Relaxed structures: amorphous Ga25In15Se60

A learned potential made each cell by melting and quenching, and DFT then relaxed it at 0 K.

A cell of the glass, with its volume free (Ga25In15Se60), relaxed in r2SCAN+rVV10:
100
Lattice="13.7631 0 0 0 13.7631 0 0 0 13.7631" pbc="T T T"
Ga 7.684 2.37 0.485
In 0.661 13.4 0.552
Se 2.15 3.977 0.732
Se 12.504 1.67 1.033
In 3.926 10.377 1.291
Ga 4.441 3.796 1.368
Se 5.381 12.747 1.407
Se 5.822 5.786 1.495
Ga 11.618 5.936 1.703
In 10.746 13.529 1.732
Se 9.487 7.125 1.801
Ga 7.268 11.296 1.922
Se 12.631 11.746 2.134
Ga 1.577 5.764 2.324
Se 13.435 7.268 2.614
Se 1.808 0.377 2.916
Se 8.008 2.18 2.93
Se 6.174 9.409 2.924
Ga 12.737 2.849 3.115
Se 1.995 10.122 3.073
In 5.72 0.764 3.338
Se 10.929 4.349 3.418
Se 8.718 12.619 3.379
Se 3.425 6.722 3.5
Se 4.406 3.037 3.696
In 6.77 4.407 3.789
Ga 13.563 13.095 3.921
Se 0.917 3.973 4.004
Se 11.066 9.335 4.326
Ga 9.484 7.397 4.36
In 2.693 12.206 4.506
Se 12.083 1.071 4.69
Ga 2.403 8.405 4.801
In 13.02 5.852 5.006
Ga 9.548 11.042 5
Se 7.379 6.536 5.063
Ga 5.847 10.365 5.099
Se 5.094 12.733 5.356
Se 0.516 12.049 5.975
Se 10.805 6.555 6.272
Se 7.867 9.882 6.285
Se 0.507 7.998 6.362
Se 4.005 9.401 6.394
Se 2.408 1.366 6.462
Se 6.465 3.131 6.498
Se 10.752 12.273 6.661
In 13.511 1.778 6.781
Se 9.932 2.335 6.872
In 12.219 9.951 6.884
Se 3.055 5.685 6.988
In 4.028 3.296 7.354
Se 13.2 4.29 7.394
Ga 10.795 4.431 7.584
Se 7.463 13.341 7.622
Ga 4.481 7.446 7.955
Ga 8.928 11.326 8.276
In 7.314 4.622 8.445
Se 6.655 7.097 8.624
Ga 8.926 1.222 8.697
Se 10.169 9.187 8.662
Ga 2.371 0.639 8.805
In 1.353 6.479 8.89
Se 0.01 0.983 9.302
Se 13.494 10.668 9.35
Se 3.083 12.179 9.405
In 5.7 12.602 9.393
Se 9.655 5.452 9.463
Se 4.125 2.069 9.689
Se 3.037 8.41 9.722
Se 6.888 10.27 9.737
Se 12.717 6.987 9.856
Se 10.095 13.151 9.942
Ga 12.578 12.753 10.017
Se 7.534 2.447 10.252
Ga 11.848 9.19 10.415
Se 1.186 4.472 10.625
Se 11.516 2.615 11.045
Ga 9.44 3.672 11.111
Se 5.022 5.461 11.475
In 3.227 3.521 11.943
Ga 3.686 7.504 11.886
Se 8.08 7.486 11.895
Ga 3.273 12.84 11.865
Ga 10.782 0.653 12.044
Se 5.729 12.984 11.993
Ga 6.603 10.634 12.084
In 0.006 6.327 12.214
Se 2.037 1.064 12.402
Se 12.413 12.698 12.442
Se 11.749 9.022 12.8
Ga 6.876 5.801 13.089
Se 5.244 8.95 13.219
Se 2.07 11.3 13.261
Se 8.785 4.311 13.385
Se 1.875 7.655 13.392
Se 12.225 4.816 13.527
Ga 9.521 8.472 13.494
Se 8.928 0.347 13.571
Se 5.365 2.15 13.67
Se 8.512 10.769 13.661

A cell of the glass, with its volume free (Ga25In15Se60), relaxed in r2SCAN+rVV10:
100
Lattice="13.7948 0 0 0 13.7948 0 0 0 13.7948" pbc="T T T"
Se 3.309 1.979 0.038
In 12.502 3.322 0.176
Se 5.879 7.732 0.408
Se 9.56 9.612 0.501
Se 4.553 11.587 0.515
Ga 8.593 1.562 0.668
Ga 1.621 0.621 0.937
Ga 2.958 4.119 0.909
Se 13.152 10.944 0.92
Ga 0.36 6.964 1.332
Se 2.303 8.522 1.257
In 6.773 5.182 1.376
Ga 10.376 6.365 1.52
Se 0.789 4.634 1.765
Se 6.778 10.873 1.812
Se 9.409 13.371 1.786
Se 11.141 4.252 2.137
In 12.08 13.353 2.062
Se 12.148 7.917 2.4
In 4.723 9.112 2.411
Se 8.101 3.034 2.544
Se 5.169 0.488 2.608
Se 4.583 4.567 2.76
Se 8.32 6.872 2.79
Se 1.467 13.116 2.993
Ga 5.958 2.562 3.489
Se 12.378 1.683 3.578
Ga 6.356 12.388 3.638
Se 1.075 9.843 4.032
Se 4.295 11.179 4.297
Se 11.376 11.686 4.256
In 3.499 0.123 4.568
Se 4.507 7.64 4.632
Ga 0.373 0.768 4.729
In 12.126 7.393 5.023
Se 2.198 2.341 5.203
Se 9.453 8.898 5.17
Se 0.768 6.215 5.286
Ga 8.873 6.555 5.264
Se 7.952 12.815 5.256
Ga 2.149 8.186 5.352
Ga 13.326 10.887 5.473
Se 10.775 5.278 5.82
Se 6.181 2.67 5.926
Ga 4.849 9.61 6.066
Se 10.427 1.648 6.156
Ga 11.31 13.24 6.161
Ga 6.63 0.37 6.651
Se 6.865 6.014 6.658
Se 13.781 13.042 6.658
Se 12.715 9.082 7.075
Se 4.303 13.448 7.063
Se 3.476 5.024 7.189
Ga 10.324 9.508 7.319
In 3.773 2.278 7.461
Ga 1.12 5.242 7.511
Se 2.863 9.241 7.459
Se 6.626 10.14 7.472
Se 13.34 3.49 7.597
Se 10.187 11.845 7.927
Ga 7.106 7.957 8.127
In 9.79 1.8 8.625
In 11.574 5.896 8.689
Se 7.731 0.148 8.887
Ga 6.832 4.784 8.883
In 3.607 7.102 8.875
Se 9.346 7.995 9.005
Se 1.019 6.856 9.442
Se 9.105 4.273 9.622
Ga 13.685 2.451 9.705
Se 5.144 3.157 9.678
Se 11.854 0.986 10.041
Se 2.112 1.612 9.968
Se 5.971 6.85 10.031
In 11.752 11.98 10.052
Se 0.604 11.423 10.232
Se 4.519 12.554 10.3
In 6.122 0.936 10.784
Ga 2.215 13.16 10.83
Se 11.652 9.463 11.051
Se 7.311 10.588 11.29
Se 3.349 9.143 11.438
Se 13.052 4.164 11.453
Ga 0.962 5.826 11.655
In 9.175 8.701 11.802
Ga 5.02 10.845 12.024
Ga 8.842 4.328 12.192
Se 10.594 12.77 12.287
Se 3.212 5.354 12.483
Se 10.06 2.37 12.749
Se 6.572 4.28 12.732
In 0.992 10.177 12.676
Se 10.055 6.352 12.787
Se 13.611 7.597 12.839
Ga 11.386 10.67 13.182
Se 2.352 12.496 13.233
Se 6.757 0.404 13.265
Ga 3.708 7.579 13.285
In 8.327 11.932 13.454
Se 13.264 0.822 13.709

A cell of the glass, with its volume free (Ga25In15Se60), relaxed in r2SCAN+rVV10:
100
Lattice="14.0626 0 0 0 14.0626 0 0 0 14.0626" pbc="T T T"
In 8.201 3.134 0.016
Se 8.282 0.442 0.088
Se 5.905 7.133 0.062
Ga 5.003 11.532 0.324
Ga 1.352 3.756 0.411
In 1.72 10.336 0.743
In 9.163 10.404 0.752
Se 5.834 3.395 0.856
Se 13.08 6.63 0.995
Ga 12.08 2.114 1.194
Se 10.358 3.924 1.34
Se 5.197 13.702 1.338
Se 9.218 7.806 1.508
Se 2.804 5.486 1.577
Se 0.783 12.822 1.773
Se 4.093 9.892 1.874
In 2.743 0.455 2.21
Se 14.038 2.932 2.198
Ga 11.55 8.111 2.225
Se 11.699 10.525 2.264
Ga 8.944 14.025 2.355
Ga 0.932 6.761 2.555
Se 8.092 11.797 2.736
Se 11.261 0.497 2.877
Se 0.708 9.136 3.018
In 9.821 2.856 3.743
Ga 2.808 4.365 3.778
Se 6.266 8.095 3.828
Se 7.624 1.276 3.931
Se 3.564 2.177 3.939
Ga 8.812 7.489 3.989
Se 11.336 6.505 4.064
In 2.722 10.527 4.096
In 10.123 11.142 4.265
Se 0.728 5.447 4.615
Se 3.283 12.997 4.606
Se 8.138 5.189 4.859
Ga 6.055 6.289 5.402
Se 0.305 1.745 5.536
Se 6.632 11.391 5.708
Se 4.137 5.024 5.764
Se 9.504 9.098 5.79
Ga 5.66 9.276 5.915
Ga 8.688 0.728 6.082
Ga 11.489 7.645 6.167
Ga 1.914 0.004 6.268
Se 3.232 9.265 6.305
Se 10.273 12.905 6.252
In 12.595 0.061 6.44
Se 10.265 2.626 6.427
In 2.161 6.819 6.433
Se 13.527 8.426 7.019
Se 0.437 12.261 7.021
Ga 8.966 4.62 7.145
Se 6.085 7.502 7.562
Se 6.886 0.489 7.657
Se 3.36 1.117 7.888
Ga 0.177 2.756 7.883
Ga 6.44 12.16 7.924
Se 10.277 6.491 8.033
Se 12.564 4.39 8.177
Se 2.406 3.339 8.466
Se 7.047 4.158 8.513
In 8.359 8.249 8.629
Se 4.334 11.611 8.812
Se 12.655 1.052 8.881
In 13.699 6.57 8.913
Se 2.172 6.163 8.957
Ga 13.776 12.998 9.234
Se 7.939 10.75 9.429
Se 12.104 11.156 9.443
Se 1.421 9.994 9.706
In 7.472 1.792 10.026
In 3.619 13.681 10.124
Se 9.681 0.148 10.227
Ga 9.885 11.805 10.313
Se 4.864 8.528 10.705
Ga 7.074 5.202 10.828
Se 1.12 13.99 10.943
Ga 13.533 9.831 10.998
Se 4.784 4.671 11.214
Se 8.28 7.338 11.175
Se 12.578 7.582 11.17
Ga 2.923 9.667 11.478
Se 5.627 0.591 11.575
Se 8.803 3.619 11.596
Se 0.562 4.447 12.352
Ga 4.372 6.686 12.365
Ga 6.562 8.642 12.444
Se 10.527 11.318 12.655
Se 3.24 11.716 12.741
In 10.351 13.941 12.724
Ga 0.092 6.697 12.795
Se 12.517 1.246 13.048
Se 2.218 7.884 13.105
Se 7.02 10.903 13.169
Se 13.575 10.61 13.309
In 0.246 13.233 13.323
Ga 4.944 1.526 13.759
Se 2.516 1.681 13.814

A cell of the glass, with its volume free (Ga25In15Se60), relaxed in r2SCAN+rVV10:
100
Lattice="13.8785 0 0 0 13.8785 0 0 0 13.8785" pbc="T T T"
In 13.336 1.193 0.134
Se 1.321 3.424 0.075
Ga 2.751 1.493 0.192
Se 11.018 4.875 0.283
Se 11.29 13.222 0.428
Ga 2.183 12.253 0.625
Ga 9.173 3.286 0.796
Se 5.437 7.968 0.949
Ga 1.476 8.681 0.988
Ga 7.309 6.534 1.141
Se 13.725 6.974 1.102
Se 0.317 10.909 1.221
Se 7.168 4.219 1.71
Se 7.196 13.639 1.981
In 8.491 10.098 2.083
Ga 9.569 13.725 2.121
Se 9.281 7.564 2.24
Se 2.876 0.147 2.263
In 0.457 4.874 2.441
Se 13.279 2.24 2.534
Se 10.006 2.161 2.818
Se 2.798 9.189 3.042
Se 2.962 5.064 3.158
Se 6.252 10.678 3.376
Se 10.088 11.739 3.427
Ga 1.007 0.829 3.654
Se 5.08 2.068 3.87
In 0.548 10.342 3.932
In 7.695 2.573 4.036
Se 12.155 9.14 4.035
Se 6.007 6.617 4.212
Se 12.397 5.048 4.299
Se 13.433 12.893 4.278
In 3.275 7.23 4.786
Ga 3.445 3.477 4.92
Ga 6.302 8.877 4.945
Ga 12.746 7.268 5.26
In 8.01 11.584 5.264
Se 3.908 12.547 5.34
Se 7.894 0.3 5.589
Se 1.563 2.107 5.637
Ga 5.454 0.394 5.654
Se 8.535 8.999 5.832
Ga 13.245 3.41 5.895
Se 11.458 1.883 6.025
Se 8.131 3.909 6.328
Se 1.021 6.862 6.258
Ga 6.358 5.574 6.374
Se 4.569 8.97 6.64
Se 1.29 10.624 6.579
Se 4.042 4.944 6.753
In 13.333 12.502 6.866
Se 11.059 7.132 7.059
Se 10.836 11.404 7.151
Ga 4.407 11.403 7.365
Se 5.159 1.352 7.793
Ga 1.114 8.634 7.934
Se 6.792 11.661 7.915
Ga 7.28 2.315 8.069
Se 13.783 4.017 8.186
In 7.238 9.109 8.239
Ga 11.185 9.242 8.306
In 11.474 2.61 8.522
Se 6.886 6.516 8.526
Ga 10.758 13.074 8.919
Se 13.031 13.867 9.043
Se 9.285 1.178 9.113
In 12.506 6.169 9.107
Se 2.874 11.627 9.224
Se 2.618 7.238 9.264
In 4.626 5.094 9.456
Se 13.212 8.866 9.56
Se 2.915 2.756 9.898
Se 9.399 8.845 9.918
Se 10.362 4.756 9.978
Se 6.699 3.527 10.177
Se 5.58 9.228 10.877
Se 6.136 13.669 10.907
Ga 4.965 1.968 10.963
Se 9.781 12.416 11.024
In 4.385 11.637 11.268
Ga 3.451 7.98 11.365
Se 13.618 5.777 11.548
Se 12.255 1.923 11.705
In 1.984 4.442 11.655
Ga 11.712 4.296 11.899
Ga 9.957 10.142 11.943
Se 4.241 5.802 12.061
Ga 10.348 0.494 12.416
Se 8.106 6.67 12.619
Se 1.992 9.313 12.595
Se 1.42 13.777 12.737
Se 8.536 1.977 12.766
Ga 6.696 8.666 12.945
Se 11.629 8.91 13.056
Se 4.874 2.349 13.434
Se 8.017 10.669 13.402
In 6.344 0.122 13.507
Ga 10.152 7.237 13.836
Se 4.472 11.795 13.877

A cell of the glass, with its volume free (Ga25In15Se60), relaxed in r2SCAN+rVV10:
100
Lattice="13.8539 0 0 0 13.8539 0 0 0 13.8539" pbc="T T T"
Se 11.395 8.845 0.168
Se 13.004 1.178 0.566
Se 7.804 0.361 0.811
In 11.35 6.426 0.992
Se 6.383 7.246 0.985
Ga 13.219 12.665 0.987
Ga 5.855 1.73 1.263
Se 3.437 4.875 1.531
Ga 8.772 4.023 1.605
Se 13.593 5.036 1.825
Se 10.998 12.27 1.927
Se 2.11 8.224 2.109
Se 1.395 11.962 2.127
In 7.024 12.013 2.121
Ga 10.93 9.83 2.221
Se 10.316 2.368 2.421
Se 4.391 0.418 2.538
Se 9.377 6.088 2.533
Ga 5.518 5.614 2.554
Se 5.001 10.477 2.599
Se 6.705 3.471 2.738
In 13.013 2.46 2.964
Ga 1.865 6.043 2.961
Se 8.652 9.934 2.981
Se 1.677 2.121 3.61
Se 12.463 8.663 3.692
In 0.972 9.96 3.865
In 1.749 13.468 4.34
Se 7.666 13.605 4.317
In 7.337 8.342 4.545
Ga 5.411 0.583 4.687
Se 5.453 6.632 4.666
Ga 10.234 2.716 4.784
Ga 4.674 10.82 4.905
Se 11.771 0.813 5.021
Se 1.742 5.843 5.302
Se 12.217 4.286 5.484
Se 2.963 9.205 5.623
Ga 11.055 9.221 5.599
Se 9.584 7.324 5.674
Se 10.588 11.508 5.823
Se 0.177 11.845 5.769
Se 8.325 3.347 5.935
Se 3.891 12.918 5.87
Se 5.051 2.62 6.003
In 2.488 3.468 5.998
Ga 8.267 11.963 6
Se 6.58 10.237 6.338
Ga 12.572 2.229 6.768
Se 12.838 8.557 7.229
Se 0.955 1.762 7.38
In 12.302 5.961 7.507
In 1.743 10.569 7.503
Ga 8.685 2.042 7.843
Se 6.594 6.58 7.855
Ga 8.773 7.449 7.947
Se 8.095 13.451 8.033
Se 3.547 4.62 8.439
Ga 5.07 2.763 8.535
Se 11.016 2.106 8.687
Se 10.093 5.575 8.893
Se 9.172 9.602 8.948
Ga 11.503 9.517 9.044
Se 12.381 11.823 8.955
Se 2.331 8.167 9.194
In 10.384 13.431 9.288
Se 3.604 1.112 9.545
Se 13.707 5.048 9.542
Se 7.255 2.896 9.645
In 1.754 3.049 9.673
Se 2.199 11.823 9.792
Se 5.68 9.918 9.892
In 6.372 7.406 10.223
Ga 0.615 7.134 10.48
Ga 3.343 9.791 10.664
Se 13.65 1.058 10.758
Ga 0.019 12.548 10.803
Se 12.329 8.315 10.946
Ga 10.678 6.495 11.035
Se 6.028 13.065 11.097
Se 4.978 5.804 11.732
Se 10.043 0.328 11.784
Ga 4.18 0.567 11.831
Se 8.568 7.455 11.853
In 7.479 1.276 12.069
Ga 6.016 10.888 12.134
Se 1.859 3.556 12.44
Se 11.668 4.896 12.652
Se 12.933 11.445 12.735
Ga 0.972 1.335 12.838
Se 1.175 7.251 12.816
Se 5.168 2.478 12.928
Ga 7.097 5.832 12.983
Se 3.832 9.976 13.014
Se 8.491 3.869 13.082
Se 2.508 13.41 13.117
Ga 0.193 5.101 13.234
In 10.123 11.978 13.231
Se 7.902 10.515 13.557
In 3.833 7.228 13.832

A cell of the glass, with its volume free (Ga25In15Se60), relaxed in r2SCAN+rVV10:
100
Lattice="13.919 0 0 0 13.919 0 0 0 13.919" pbc="T T T"
Se 4.532 4.117 0.164
Se 9.334 0.866 0.258
Ga 4.158 11.791 0.376
Se 8.433 4.423 0.507
In 11.781 9.003 0.818
In 10.339 12.31 1.014
Ga 8.903 6.714 1.155
Ga 7.283 0.204 1.398
Se 13.438 7.15 1.404
Se 6.791 7.908 1.356
Se 12.086 3.484 1.765
In 7.526 10.438 1.943
In 13.833 12.311 1.953
Ga 10.738 1.522 2.137
Se 1.334 0.673 2.156
Se 5.895 1.945 2.374
Se 1.952 4.283 2.545
Ga 7.594 3.573 2.602
Se 10.125 10.097 2.617
Se 4.788 11.236 2.625
Ga 0.196 2.748 2.944
Se 3.629 7.346 2.924
Se 11.607 13.455 3.13
Se 10.307 6.7 3.171
Se 7.858 12.799 3.3
Ga 5.995 7.327 3.543
In 2.784 9.823 3.509
Se 0.285 10.285 3.536
Se 9.191 2.334 3.939
Se 6.115 4.962 3.99
In 11.006 4.243 4.17
Ga 2.23 5.852 4.257
Se 3.372 1.366 4.647
In 6.103 0.659 4.709
Se 13.892 6.813 4.868
Se 7.173 8.659 5.186
Se 13.129 2.802 5.255
Ga 9.283 7.361 5.294
Ga 7.185 4.582 6.133
Se 3.252 9.091 6.068
Se 5.349 12.395 6.112
Se 1.352 12.504 6.178
Ga 0.174 4.776 6.251
Se 10.927 8.885 6.28
Se 9.483 5.207 6.397
Ga 3.82 2.782 6.516
Se 2.653 4.958 6.523
Ga 3.378 13.697 6.47
Se 6.292 2.426 6.8
Ga 13.005 7.711 7.036
Se 8.915 12.084 7.158
In 5.426 8.366 7.445
Se 12.216 13.04 7.355
Ga 2.105 10.638 7.525
Se 9.655 2.155 7.755
Se 5.847 5.766 7.771
Se 12.772 5.516 8.063
In 0.662 0.235 8.327
Ga 10.161 13.828 8.332
Se 3.202 1.29 8.372
Se 0.162 9.45 8.423
In 6.599 12.05 8.423
In 9.539 9.751 8.454
Ga 12.628 11.373 9.086
Se 6.967 9.525 9.206
Se 3.404 7.871 9.272
Se 3.363 11.669 9.273
Se 13.2 2.268 9.403
Se 9.758 6.872 9.475
In 7.479 5.769 9.841
In 9.693 2.597 10.304
Se 2.931 4.467 10.318
Se 10.972 10.409 10.449
Se 6.548 13.671 10.353
Se 0.26 12.635 10.481
In 0.025 4.479 10.708
Se 10.239 0.01 10.792
Se 7.119 3.311 10.778
In 3.201 9.802 11.038
Ga 12.614 0.511 11.069
Ga 3.792 6.507 11.2
Se 13.255 7.108 11.175
Ga 10.943 6.375 11.517
Se 2.732 1.129 11.941
Se 11.19 4.028 11.887
Se 6.165 6.767 11.882
Ga 6.568 12.246 12.206
Ga 2.885 3.409 12.502
Se 5.209 10.247 12.66
Ga 6.441 4.509 12.815
Se 2.641 7.828 12.92
Se 9.878 7.843 13.181
Se 0.701 4.201 13.274
Ga 0.504 6.655 13.262
Se 12.89 0.938 13.354
Se 8.373 11.146 13.424
Ga 1.278 0.393 13.607
Se 12.453 11.329 13.701
Se 5.485 13.794 13.744
Se 1.856 11.858 13.759
